Relaxed structures: amorphous SiO2/HfO2 with an oxide layer of 75% Gd and 25% Nb

Each slab has the added oxide between SiO2 below and HfO2 above. Learned potentials melted, quenched and relaxed it. DFT then relaxed only its middle, for up to 12 steps.

A slab (Gd6Hf24Nb2O110Si24), relaxed in r2SCAN:
166
Lattice="10.5 0 0 0 10.5 0 0 0 29" pbc="T T F"
O 6.755 5.609 5.119
O 3.919 6.022 5.109
O 9.316 6.219 5.126
O 10.026 8.776 5.125
O 8.464 3.611 5.293
O 1.366 6.71 5.291
O 8.96 0.891 5.508
Si 8.218 5.173 5.692
Si 10.4 7.28 5.693
O 2.693 2.35 5.806
Si 5.292 5.45 5.792
O 5.055 3.831 5.86
O 0.951 0.298 5.973
Si 9.948 10.167 5.975
Si 2.692 6.386 6.143
Si 8.991 2.382 6.212
O 4.995 1.237 6.5
Si 4.161 2.634 6.477
O 0.071 2.704 6.484
Si 1.38 1.749 6.571
O 3.12 7.67 7.037
O 5.299 9.043 7.111
O 2.547 5.173 7.236
O 5.401 6.365 7.159
O 8.339 5.241 7.311
O 10.437 7.407 7.324
O 9.418 9.768 7.474
Si 5.199 0.071 7.626
O 8.08 2.36 7.566
Si 4.609 7.704 7.694
O 3.86 3.095 7.999
O 1.715 1.569 8.134
O 6.625 0.3 8.334
Si 9.597 8.398 8.323
O 3.906 0.121 8.604
Si 3.162 4.442 8.564
O 8.208 7.57 8.593
Si 7.386 1.641 8.832
Si 8.342 5.941 8.752
Si 2.738 0.992 9.314
O 4.893 7.62 9.278
O 4.346 5.138 9.413
O 6.212 2.557 9.499
O 6.919 5.68 9.542
O 2.001 4.283 9.693
O 9.553 5.504 9.696
O 10.246 8.685 9.748
Si 5.446 6.21 9.935
O 8.356 1.238 10.084
O 3.732 1.851 10.303
O 1.762 0.256 10.352
Si 5.29 1.998 10.723
O 6.068 0.615 11.289
Si 1.999 4.685 11.275
Si 9.519 5.567 11.343
Si 9.753 8.672 11.305
Si 7.746 0.534 11.459
O 5.351 6.487 11.534
O 8.358 9.52 11.49
O 2.785 6.047 11.655
O 0.461 4.839 11.757
O 9.484 7.138 11.772
O 5.231 3.052 11.925
Si 1.479 0.106 11.96
O 8.494 4.581 12.014
O 0.511 9.268 12.111
O 2.595 3.489 12.186
Si 4.112 6.324 12.582
O 0.644 1.297 12.688
O 8.1 1.367 12.779
Gd 9.696 2.951 12.886
O 2.773 10.398 12.895
Si 4.02 3.363 12.964
O 4.37 4.932 13.433
O 3.907 7.542 13.62
Gd 4.763 9.684 13.831
O 4.073 2.512 14.289
Gd 1.351 0.398 14.939
O 9.066 3.025 14.926
O 9.649 10.077 14.956
O 9.207 5.88 15.084
Gd 7.926 0.88 15.219
O 6.397 9.866 15.241
O 3.477 9.42 15.444
Gd 5.003 4.173 15.653
Nb 2.838 7.564 15.703
O 1.245 6.49 15.838
Gd 9.712 8.006 15.794
O 1.236 2.253 15.926
Nb 8.546 4.475 16.041
O 6.791 5.504 16.046
O 4.032 6.2 16.014
O 6.731 2.767 16.073
O 1.173 9.045 16.136
O 10.087 4.543 17.456
O 7.888 7.812 17.506
O 7.824 0.69 17.579
O 2.534 0.586 17.72
O 2.609 7.692 17.724
O 0.028 0.584 17.845
O 5.313 0.697 17.832
O 5.133 4.126 17.842
O 2.281 4.174 17.785
O 5.355 7.776 17.828
Hf 1.367 2.269 17.863
O 7.688 4.219 17.942
O 10.497 7.685 17.906
Hf 1.279 5.915 17.988
Hf 6.548 6.085 18.03
Hf 6.528 9.499 17.974
Hf 6.543 2.396 18.104
Hf 1.334 9.454 18.153
Hf 3.919 0.668 19.294
Hf 9.149 0.701 19.27
Hf 3.771 4.165 19.323
Hf 9.169 4.214 19.337
Hf 3.969 7.676 19.326
Hf 9.096 7.759 19.325
O 2.798 2.38 19.45
O 7.971 9.48 19.443
O 8.026 2.389 19.513
O 2.753 5.974 19.468
O 8 6.069 19.467
O 0.037 2.575 19.573
O 2.809 9.39 19.575
O 0.066 5.838 19.709
O 5.285 5.959 19.712
O 5.343 9.45 19.725
O 5.287 2.431 19.769
O 0.016 9.428 19.782
O 4.161 0.69 21.398
O 9.411 0.695 21.395
O 4.165 4.19 21.398
O 9.414 4.196 21.397
O 4.167 7.696 21.401
O 9.418 7.688 21.398
O 1.436 0.689 21.591
O 6.685 0.691 21.595
O 1.439 4.19 21.593
O 6.689 4.191 21.592
O 1.444 7.689 21.592
O 6.692 7.689 21.594
Hf 0.322 2.441 21.879
Hf 5.571 2.441 21.882
Hf 0.324 5.941 21.882
Hf 5.575 5.94 21.882
Hf 0.324 9.438 21.878
Hf 5.572 9.439 21.883
Hf 2.907 0.689 22.98
Hf 8.156 0.691 22.98
Hf 2.907 4.188 22.982
Hf 8.159 4.191 22.981
Hf 2.91 7.689 22.983
Hf 8.161 7.689 22.982
O 9.449 2.443 23.348
O 9.451 9.442 23.346
O 1.758 2.438 23.408
O 4.198 2.44 23.35
O 7.008 2.442 23.409
O 1.76 5.94 23.412
O 4.202 5.938 23.351
O 7.012 5.94 23.411
O 9.452 5.94 23.354
O 1.759 9.438 23.407
O 4.202 9.441 23.356
O 7.01 9.439 23.408

A slab (Gd6Hf24Nb2O110Si24), relaxed in r2SCAN:
166
Lattice="10.5 0 0 0 10.5 0 0 0 29" pbc="T T F"
O 10.09 9.16 5.093
O 9.346 1.275 5.177
O 10.116 6.56 5.163
O 9.196 4.045 5.309
O 2.081 8.043 5.402
Si 0.441 7.893 5.674
O 7.469 5.895 5.843
Si 9.2 10.285 5.869
Si 9.087 5.543 5.954
O 4.703 9.292 5.993
O 7.614 9.796 5.965
Si 9.341 2.633 6.098
O 4.55 5.86 6.15
O 5.853 1.203 6.159
Si 3.198 8.731 6.475
Si 6.062 10.117 6.505
O 5.995 3.833 6.62
Si 6.083 5.442 6.616
O 0.166 2.857 7
Si 6.465 2.39 7.102
O 8.076 2.392 7.078
O 2.293 9.936 7.069
O 0.282 7.858 7.316
O 10.027 10.475 7.274
O 1.754 5.787 7.417
Si 3.392 6.002 7.351
O 9.614 5.577 7.531
O 3.493 7.612 7.627
Si 1.002 10.329 7.969
O 6.267 6.156 8.059
Si 0.398 6.431 8.126
O 6.15 9.936 8.121
O 3.85 4.76 8.321
O 1.461 1.271 8.55
Si 0.568 2.601 8.542
O 6.029 2.026 8.62
O 1.424 3.834 9.134
Si 6.278 0.565 9.286
O 0.894 9.439 9.322
O 9.823 2.233 9.507
Si 2.968 4.1 9.582
Si 6.407 6.303 9.645
O 0.542 6.803 9.675
O 7.918 6.852 9.86
O 7.708 0.673 10.066
O 3.516 2.668 10.067
O 4.977 0.414 10.216
O 5.415 7.405 10.334
O 6.215 4.9 10.426
Si 0.548 8.304 10.381
Si 8.759 1.806 10.631
O 2.905 5.073 10.9
Si 4.426 1.726 10.999
O 9.57 8.485 11.015
O 8.109 3.21 11.059
Si 8.426 7.395 11.292
O 5.678 2.564 11.493
Si 6.693 3.815 11.55
O 1.53 8.329 11.639
Si 5.623 7.874 11.899
O 9.441 1.218 12.02
O 8.904 6.043 12.079
O 7.234 8.146 12.073
O 4.866 9.252 12.249
O 3.71 1.141 12.324
Si 2.33 5.108 12.413
O 0.722 4.782 12.462
O 5.164 6.762 12.912
O 6.681 4.301 13.053
Si 9.959 5.545 13.172
O 2.513 6.542 13.186
Si 4.109 10.309 13.169
O 3.016 4.075 13.459
Nb 1.535 8.15 13.595
O 2.631 9.801 13.643
O 0.033 9.54 13.729
Nb 9.534 0.568 13.825
O 10.425 6.96 13.905
Gd 5.01 5.117 14.131
O 7.945 10.333 14.369
O 9.6 4.655 14.48
O 4.787 0.071 14.609
O 0.311 1.481 15.047
Gd 1.394 3.57 15.104
O 6.734 5.335 15.621
O 1.961 8.25 15.562
Gd 2.504 0.217 15.789
O 8.427 2.05 15.793
O 4.316 6.62 15.875
Gd 6.501 0.188 16.007
O 1.417 5.597 16.032
Gd 9.694 6.264 16.047
O 2.907 2.404 16.11
O 5.811 2.243 16.303
Hf 7.27 3.538 16.501
O 8.01 7.623 16.705
Hf 5.991 6.682 16.949
Hf 2.592 6.887 16.958
Hf 9.85 1.581 17.187
O 0.821 0.178 17.306
O 0.472 3.223 17.334
O 8.607 4.904 17.365
O 3.975 0.111 17.48
O 6.009 8.811 17.57
O 5.492 4.543 17.696
Gd 4.247 2.406 17.877
O 8.326 10.386 17.861
O 1.61 8.218 18.249
O 8.077 2.655 18.328
O 4.221 6.882 18.414
Hf 8.013 8.361 18.535
O 1.579 5.676 18.619
O 5.889 1.117 19.001
O 6.85 6.598 18.95
O 9.444 6.856 19.034
Hf 4.93 9.839 19.032
O 2.237 1.85 19.089
Hf 1.306 3.654 19.078
Hf 1.299 0.042 19.237
O 10.047 1.294 19.291
Hf 8.336 5.013 19.289
Hf 4.954 5.363 19.442
Hf 7.924 0.997 19.483
O 3.355 4.138 19.748
Hf 0.804 7.21 19.661
O 10.089 4.196 19.949
O 10.298 9.139 19.93
O 6.863 9.443 19.92
O 3.1 9.571 19.936
O 6.619 4.225 20.003
O 1.379 0.261 21.531
O 4.89 0.256 21.536
O 8.39 0.26 21.533
O 1.373 5.509 21.529
O 4.889 5.506 21.53
O 8.378 5.511 21.531
O 1.379 2.985 21.722
O 4.882 2.98 21.72
O 8.379 2.984 21.724
O 1.384 8.235 21.718
O 4.887 8.232 21.723
O 8.385 8.234 21.729
Hf 3.13 4.099 22.009
Hf 6.631 4.103 22.014
Hf 10.128 4.103 22.012
Hf 3.135 9.351 22.015
Hf 6.638 9.351 22.017
Hf 10.135 9.355 22.015
Hf 1.379 1.518 23.113
Hf 4.883 1.518 23.115
Hf 8.382 1.518 23.115
Hf 1.381 6.769 23.108
Hf 4.884 6.765 23.112
Hf 8.384 6.766 23.116
O 3.132 0.227 23.482
O 6.638 0.228 23.486
O 10.135 0.227 23.489
O 3.131 2.667 23.54
O 6.628 2.669 23.544
O 10.13 2.67 23.542
O 3.131 5.476 23.474
O 6.633 5.476 23.488
O 10.128 5.477 23.484
O 3.132 7.916 23.54
O 6.632 7.918 23.545
O 10.137 7.918 23.542

A slab (Gd6Hf24Nb2O110Si24), relaxed in r2SCAN:
166
Lattice="10.5 0 0 0 10.5 0 0 0 29" pbc="T T F"
O 8.869 8.301 5.218
O 10.175 5.834 5.339
O 0.759 0.532 5.476
O 0.396 3.266 5.521
O 6.502 7.397 5.465
O 6.655 10.052 5.468
O 6.299 2.237 5.604
O 8.28 4 5.62
O 0.887 8.255 5.78
Si 10.03 7.358 5.906
Si 7.415 8.677 5.862
Si 9.808 4.388 6.014
O 5.803 4.938 6.017
Si 6.811 3.659 6.211
Si 0.844 1.93 6.326
Si 6.358 0.833 6.449
Si 0.954 9.727 6.461
Si 6.037 6.415 6.66
O 2.39 1.992 6.889
O 2.43 9.941 7.129
O 4.859 0.7 7.165
O 7.738 0.859 7.348
O 4.779 7.23 7.302
O 10.222 1.77 7.526
O 9.678 7.114 7.469
O 7.6 8.695 7.505
O 10.159 9.803 7.483
Si 3.263 0.778 7.6
O 9.866 4.404 7.628
O 6.827 3.411 7.808
O 7.197 6.24 7.819
Si 9.21 0.554 7.995
Si 8.287 7.394 8.237
O 2.878 5.903 8.37
O 4.265 3.652 8.627
Si 3.914 7.117 8.645
Si 5.839 3.436 9.112
Si 0.023 4.236 9.073
O 3.268 0.654 9.206
O 1.595 3.793 9.161
O 3.115 8.462 9.193
Si 3.034 4.518 9.258
O 9.334 0.213 9.612
O 9.58 3.145 9.791
O 10.484 5.659 9.841
O 4.97 6.896 9.844
O 8.362 7.289 9.839
O 6.002 2.133 10.07
O 6.199 4.657 10.121
O 0.134 8.291 10.085
Si 2.947 9.826 10.093
Si 9.828 6.969 10.473
Si 10.315 9.839 10.624
O 1.456 10.122 10.728
O 3.597 4.921 10.783
Si 5.135 5.656 10.855
Si 9.495 2.743 11.343
O 3.942 9.728 11.362
Si 6.452 1.995 11.647
O 0.091 1.626 11.712
O 8.06 2.183 11.747
O 6.302 0.388 12.021
O 2.676 2.356 12.095
O 9.781 4.119 12.115
O 9.791 6.782 12.086
O 9.641 9.577 12.08
O 5.599 6.053 12.304
Si 4.914 10.16 12.585
Si 1.376 1.681 12.747
O 5.8 3.003 12.732
Si 10.161 5.399 12.986
O 5.613 8.801 13.242
Gd 0.936 8.577 13.265
O 1.188 5.62 13.363
Gd 2.916 4.101 13.458
O 1.414 0.229 13.566
O 4.339 0.625 13.686
Gd 7.823 9.136 13.732
O 3.016 7.913 13.81
Gd 6.671 4.783 13.853
O 1.084 2.753 13.979
O 8.963 5.407 14.092
Nb 4.658 7.441 14.495
O 4.577 5.559 14.608
O 9.766 8.197 14.686
O 7.144 7.114 14.788
Gd 5.492 1.396 15.402
Gd 1.979 1.41 15.55
O 3.488 3.148 15.493
O 7.125 10.15 15.529
O 6.833 3.457 15.563
Nb 8.945 6.675 15.695
O 3.686 0.284 16.116
O 4.514 8.09 16.228
O 10.333 5.58 16.284
O 7.993 5.774 17.227
O 1.635 2.777 17.322
O 8.954 8.124 17.257
O 5.29 2.564 17.369
Hf 3.577 3.877 17.441
O 1.54 0.165 17.457
O 8.912 3.162 17.528
Hf 6.962 3.933 17.494
O 5.217 5.16 17.531
O 1.733 8.191 17.476
Hf 3.448 9.427 17.527
O 8.98 0.204 17.583
O 2.025 5.266 17.625
Hf 7.28 9.566 17.563
O 5.455 10.346 17.683
Hf 0.182 4.138 17.762
Hf 0.063 9.295 17.991
O 6.875 7.881 18.728
O 3.767 7.824 18.896
Hf 5.306 1.371 19.02
Hf 1.772 1.497 19.039
Hf 8.833 1.641 19.04
Hf 5.288 6.506 19.036
Hf 1.956 6.747 18.963
Hf 8.652 6.727 18.989
O 3.511 2.604 19.061
O 7.021 2.597 19.116
O 0.117 2.648 19.319
O 10.373 5.353 19.319
O 10.487 7.822 19.304
O 3.472 0.069 19.363
O 7.191 0.109 19.435
O 0.099 0.091 19.538
O 7.088 5.375 19.507
O 3.581 5.39 19.552
O 1.801 1.25 21.108
O 5.304 1.245 21.107
O 8.809 1.249 21.111
O 1.804 6.5 21.12
O 5.306 6.495 21.117
O 8.812 6.498 21.116
O 1.808 3.973 21.316
O 5.304 3.969 21.305
O 8.809 3.972 21.311
O 1.808 9.22 21.308
O 5.309 9.218 21.302
O 8.812 9.221 21.305
Hf 0.058 5.089 21.604
Hf 3.557 5.087 21.603
Hf 7.057 5.086 21.597
Hf 0.06 10.34 21.594
Hf 3.559 10.335 21.587
Hf 7.06 10.336 21.591
Hf 1.806 2.498 22.698
Hf 5.305 2.498 22.693
Hf 8.807 2.5 22.698
Hf 1.809 7.754 22.703
Hf 5.31 7.752 22.697
Hf 8.811 7.752 22.698
O 0.056 1.207 23.068
O 3.554 1.204 23.059
O 7.056 1.205 23.064
O 0.056 3.649 23.13
O 3.558 3.646 23.13
O 7.053 3.646 23.12
O 0.058 6.459 23.078
O 3.559 6.459 23.074
O 7.062 6.456 23.068
O 0.06 8.903 23.125
O 3.562 8.901 23.121
O 7.06 8.898 23.119

A slab (Gd6Hf24Nb2O110Si24), relaxed in r2SCAN:
166
Lattice="10.5 0 0 0 10.5 0 0 0 29" pbc="T T F"
O 4.819 0.511 5.027
O 2.461 5.691 5.191
O 5.513 8.206 5.179
O 7.657 6.452 5.332
O 1.726 8.403 5.294
O 7.354 10.024 5.295
O 10.147 10.12 5.267
O 2.208 0.648 5.355
O 3.628 3.132 5.381
O 5.112 5.533 5.368
O 10.402 6.494 5.561
Si 5.764 9.775 5.622
Si 3.611 1.467 5.704
Si 3.704 4.766 5.794
Si 6.106 6.777 5.771
Si 1.471 6.856 5.829
Si 1.202 9.896 5.774
Si 8.765 9.824 6.112
Si 8.962 6.721 6.303
O 8.879 8.307 6.708
O 5.441 9.821 7.229
O 8.666 0.412 7.301
O 3.866 1.414 7.304
O 8.414 3.063 7.449
O 3.632 4.993 7.414
O 1.766 6.825 7.438
O 6.324 6.992 7.376
O 1.096 9.805 7.378
O 8.94 5.704 7.583
Si 5.03 0.634 8.121
Si 7.987 1.631 8.098
O 6.371 1.542 8.171
Si 3.048 6.274 8.259
Si 8.961 4.293 8.379
O 4.09 7.516 8.457
O 0.04 3.918 8.74
O 0.885 1.383 8.845
Si 5.601 6.931 8.784
Si 0.931 10.247 8.902
O 5.571 5.356 9.36
O 8.869 1.862 9.516
O 4.764 0.094 9.596
Si 10.449 2.401 9.634
O 2.3 9.76 9.573
O 2.516 5.729 9.676
O 8.189 4.754 9.783
O 10.194 9.703 9.758
O 6.804 7.281 9.919
Si 6.888 5.623 10.296
Si 3.434 10.416 10.508
Gd 0.899 5.076 10.798
O 3.038 1.34 11.088
O 0.477 2.87 11.065
O 0.233 7.135 11.504
Gd 9.395 9.016 11.575
O 3.568 9.323 11.697
O 6.743 5.438 11.876
O 7.882 10.455 12.705
O 4.395 6.513 12.78
Gd 1.991 1.288 12.904
O 10.447 0.139 12.956
Si 5.622 5.532 13.067
Si 0.421 6.937 13.148
O 5.083 4.035 13.32
O 0.211 5.316 13.262
Hf 3.737 8.317 13.33
O 9.097 2.465 13.377
O 5.76 8.839 13.393
Si 9.044 0.881 13.473
O 1.909 7.371 13.696
O 9.842 8.023 13.69
O 1.206 2.866 14.181
O 3.628 2.089 14.324
O 2.967 10.122 14.287
O 6.361 6.017 14.428
Nb 6.971 9.645 14.524
Hf 10.031 3.83 14.625
Si 4.659 3.272 14.681
O 8.701 0.225 14.966
O 6.023 2.641 15.332
O 9.105 5.614 15.429
Gd 0.163 9.393 15.388
O 7.583 8.209 15.514
O 3.924 8.378 15.608
O 3.723 4.17 15.696
Si 3.921 10.072 15.667
O 5.601 10.38 15.656
Hf 2.217 2.442 15.931
O 8.702 2.972 15.922
Nb 7.495 6.204 15.968
O 0.909 0.943 16.06
Gd 2.851 6.374 16.186
O 0.827 4.116 16.287
Si 7.186 3.056 16.393
O 0.943 7.599 16.413
O 3.546 0.805 16.662
O 6.833 4.585 16.775
O 9.684 9.386 17.472
O 6.959 2.149 17.765
O 4.349 6.463 17.869
O 7.294 6.809 17.856
O 2.007 2.688 18.03
O 1.858 5.985 18.159
O 4.525 9.456 18.2
Gd 0.454 0.862 18.276
Hf 0.574 4.311 18.297
O 1.677 9.423 18.28
O 7.055 9.518 18.303
Hf 5.684 0.604 18.351
Hf 0.489 7.714 18.383
O 9.828 5.854 18.633
Hf 5.59 7.824 18.592
O 9.781 2.892 18.82
Si 8.629 9.496 18.757
O 9.019 0.456 19.362
O 4.113 1.004 19.501
O 9.198 8.152 19.511
Hf 8.046 2.407 19.68
O 4.16 4.27 19.705
Hf 3.198 6.031 19.696
Hf 8.134 6.192 19.682
Hf 3.016 9.598 19.693
Hf 3.046 2.681 19.787
O 7.391 4.31 19.99
O 4.141 7.814 20.047
O 6.599 1.043 20.08
O 1.572 4.263 20.128
O 1.602 7.691 20.124
O 1.688 0.822 20.164
O 6.709 7.495 20.206
O 2.81 2.529 21.782
O 8.063 2.529 21.8
O 2.806 6.027 21.782
O 8.058 6.033 21.8
O 2.812 9.542 21.784
O 8.067 9.539 21.801
O 0.281 2.529 21.987
O 5.537 2.531 21.993
O 0.278 6.028 21.983
O 5.532 6.033 21.986
O 0.283 9.531 21.988
O 5.538 9.534 21.992
Hf 1.398 0.781 22.269
Hf 6.652 0.782 22.286
Hf 1.394 4.279 22.266
Hf 6.648 4.282 22.282
Hf 1.393 7.78 22.265
Hf 6.647 7.782 22.283
Hf 4.057 2.53 23.373
Hf 9.315 2.527 23.383
Hf 4.056 6.03 23.371
Hf 9.312 6.027 23.382
Hf 4.06 9.534 23.371
Hf 9.317 9.529 23.383
O 2.767 0.786 23.744
O 2.763 4.282 23.739
O 2.764 7.783 23.734
O 5.207 0.781 23.805
O 8.021 0.781 23.762
O 10.464 0.778 23.803
O 5.203 4.284 23.8
O 8.017 4.28 23.756
O 10.46 4.278 23.801
O 5.202 7.781 23.802
O 8.017 7.782 23.757
O 10.46 7.775 23.799

A slab (Gd6Hf24Nb2O110Si24), relaxed in r2SCAN:
166
Lattice="10.5 0 0 0 10.5 0 0 0 29" pbc="T T F"
O 3.032 5.545 5.104
O 1.016 7.548 5.139
O 3.666 2.724 5.181
O 10.329 9.98 5.33
O 8.821 7.913 5.405
O 6.169 8.656 5.529
O 4.324 0.111 5.566
O 1.853 0.997 5.712
O 9.912 2.078 5.825
O 6.963 6.157 5.769
Si 2.386 6.914 5.786
O 3.54 8.05 5.767
Si 10.304 8.427 5.808
Si 3.625 4.202 5.87
Si 3.38 1.358 6.033
Si 0.332 0.782 6.148
Si 7.364 7.682 6.073
Si 4.714 9.126 6.11
O 5.187 4.408 6.238
O 7.902 3.769 6.258
O 10.488 4.592 6.549
Si 6.7 4.818 6.615
Si 9.413 3.357 6.693
O 2.556 3.998 7.094
O 1.871 6.428 7.27
O 10.494 8.426 7.438
Si 1.29 4.928 7.506
O 3.558 1.579 7.639
O 7.48 7.823 7.672
O 4.841 9.188 7.712
O 0.295 0.471 7.751
O 6.055 1.154 8.082
O 6.757 5.049 8.226
O 9.469 2.91 8.254
Si 10.331 9.633 8.527
Si 4.716 1.981 8.666
Si 5.431 10.27 8.811
O 4.723 3.605 8.854
O 0.947 4.52 9.021
Si 7.633 8.43 9.164
O 8.876 9.478 9.197
Si 9.983 3.939 9.415
Si 5.648 4.825 9.426
O 9.081 5.266 9.518
O 6.423 9.374 9.681
O 4.486 0.749 9.786
O 0.91 9.45 9.766
O 4.479 5.826 9.949
O 7.675 7.256 10.259
O 6.729 4.709 10.639
Si 8.016 5.717 10.635
O 9.931 3.223 10.817
O 0.805 1.075 11.24
Si 1.113 9.987 11.29
Si 3.764 5.795 11.45
O 3.125 4.282 11.725
O 2.693 6.92 11.775
Si 10.398 2.212 11.962
O 2.614 9.882 12.046
O 8.669 5.692 12.099
O 0.191 9.186 12.357
O 5.051 5.936 12.457
O 9.174 1.612 12.746
O 3.341 1.877 12.768
O 0.934 3.075 12.922
Si 2.579 3.311 12.896
Si 3.109 0.372 13.294
Gd 8.8 10.077 13.351
Gd 1.937 7.884 13.56
O 5.868 8.133 13.681
O 0.523 6.202 13.888
Nb 9.181 6.241 13.851
Si 5.171 6.683 13.878
O 8.587 7.955 13.932
O 4.405 10.217 13.993
O 1.945 0.267 14.406
O 2.707 3.896 14.387
O 3.693 6.862 14.547
Si 5.614 9.376 14.706
O 6.924 10.34 14.736
O 8.982 4.563 14.811
O 5.951 5.697 14.916
O 9.707 0.123 15.264
Gd 0.603 4.024 15.4
Gd 3.912 4.897 15.891
O 1.525 8.594 15.96
Hf 0.962 0.027 16.125
O 8.876 6.791 16.23
O 5.325 8.799 16.191
Gd 7.328 4.585 16.251
O 1.77 5.618 16.383
O 1.294 2.184 16.51
O 5.465 3.325 16.46
Gd 7.96 0.416 16.634
O 8.594 2.53 16.722
Hf 2.022 7.28 17.39
O 3.984 6.383 17.621
O 9.748 9.531 17.649
O 6.875 6.437 17.805
Nb 8.785 7.631 17.838
O 3.424 3.89 18.047
Hf 5.301 7.908 18.029
O 1.616 0.263 18.142
O 0.046 4.176 18.071
O 3.432 8.744 18.135
O 7.2 8.98 18.073
O 0.153 7.135 18.22
O 6.138 0.985 18.312
Hf 5.234 2.743 18.322
Hf 1.841 2.519 18.412
O 7.114 3.803 18.425
Hf 9.053 2.863 18.628
O 3.588 1.577 19.038
O 8.534 0.966 19.065
O 0.227 1.872 19.422
O 2.012 6.482 19.457
O 8.74 6.471 19.5
Hf 3.259 10.15 19.487
Hf 10.404 10.365 19.477
Hf 3.6 5.325 19.567
Hf 0.189 5.513 19.603
Hf 6.974 5.41 19.656
Hf 7.044 10.251 19.66
O 5.273 6.559 19.795
O 5.197 9.35 19.956
O 1.778 4.021 20.086
O 5.224 3.95 20.065
O 8.819 4.106 20.192
O 8.772 9.221 20.167
O 1.58 9.35 20.183
O 3.48 5.233 21.741
O 6.976 5.232 21.745
O 10.47 5.233 21.745
O 3.481 10.488 21.74
O 6.984 10.482 21.749
O 10.474 10.486 21.745
O 3.477 2.711 21.934
O 6.975 2.704 21.934
O 10.474 2.708 21.934
O 3.482 7.963 21.925
O 6.984 7.958 21.936
O 10.479 7.961 21.936
Hf 1.725 3.829 22.227
Hf 5.229 3.829 22.228
Hf 8.724 3.828 22.227
Hf 1.731 9.08 22.223
Hf 5.235 9.08 22.223
Hf 8.731 9.081 22.234
Hf 3.479 1.246 23.323
Hf 6.977 1.244 23.329
Hf 10.477 1.244 23.326
Hf 3.478 6.498 23.318
Hf 6.978 6.493 23.327
Hf 10.475 6.495 23.326
O 1.726 5.208 23.691
O 5.229 5.207 23.697
O 8.726 5.204 23.697
O 1.732 7.647 23.748
O 5.226 7.648 23.749
O 1.733 10.456 23.691
O 5.229 10.457 23.692
O 8.732 10.455 23.706
O 1.726 2.397 23.754
O 5.226 2.398 23.758
O 8.725 2.396 23.754
O 8.728 7.645 23.762
